Relaxed surfaces of Ba16Hf8S35 (P1)

Miller indices refer to the conventional cell with roughly a = 4.9 Å, b = 4.9 Å, c = 66.2 Å, alpha = 88.4°, beta = 88.4°, gamma = 90.0°. A slab's termination, or an adsorbate's site, needn't be the most stable one. Unless it was free, the lattice is the bulk crystal's, which may come from another functional.

A (001) slab (Ba16Hf8S35), relaxed in r2SCAN+rVV10 with the first 49 atoms held:
59
Lattice="4.9341 0 0 0.0198 4.9457 0 0 0 79.285" pbc="T T F"
Ba 2.648 0.322 13.98
S 0.21 2.801 14.37
S 2.66 0.324 17.085
Ba 0.202 2.796 17.432
S 0.193 0.323 19.648
Hf 2.66 0.323 19.637
S 2.669 2.796 19.646
Ba 0.203 2.796 21.876
S 2.66 0.323 22.197
S 0.203 2.794 24.946
Ba 2.66 0.322 25.267
S 0.193 0.322 27.499
Hf 0.203 2.794 27.499
S 2.67 2.795 27.499
Ba 2.66 0.322 29.727
S 0.202 2.794 30.054
S 2.658 0.322 32.8
Ba 0.201 2.795 33.123
S 0.191 0.322 35.354
Hf 2.658 0.322 35.352
S 2.668 2.795 35.354
Ba 0.201 2.795 37.581
S 2.658 0.322 37.908
S 0.201 2.796 40.654
Ba 2.658 0.324 40.977
S 0.191 0.324 43.209
Hf 0.201 2.797 43.207
S 2.668 2.797 43.209
Ba 2.658 0.324 45.435
S 0.201 2.797 45.763
S 2.659 0.326 48.509
Ba 0.202 2.799 48.832
S 0.193 0.326 51.064
Hf 2.66 0.326 51.058
S 2.67 2.799 51.064
Ba 0.202 2.799 53.288
S 2.66 0.327 53.618
S 0.204 2.8 56.366
Ba 2.66 0.327 56.68
S 0.192 0.327 58.916
Hf 0.203 2.8 58.917
S 2.67 2.8 58.916
Ba 2.658 0.327 61.101
S 0.207 2.8 61.484
S 2.706 0.332 64.179
Ba 0.145 2.802 64.582
Hf 2.593 0.317 66.643
S 2.584 2.804 66.757
S 0.166 0.35 66.875
S 3.878 2.79 7.894
S 0.513 2.803 9.264
Ba 2.75 0.321 9.375
S 2.666 2.797 11.649
S 0.163 0.325 11.837
Hf 0.193 2.796 11.87
S 3.138 0.391 69.223
Ba 0.147 2.814 69.326
S 1.925 4.928 70.876
S 2.399 3.009 71.374
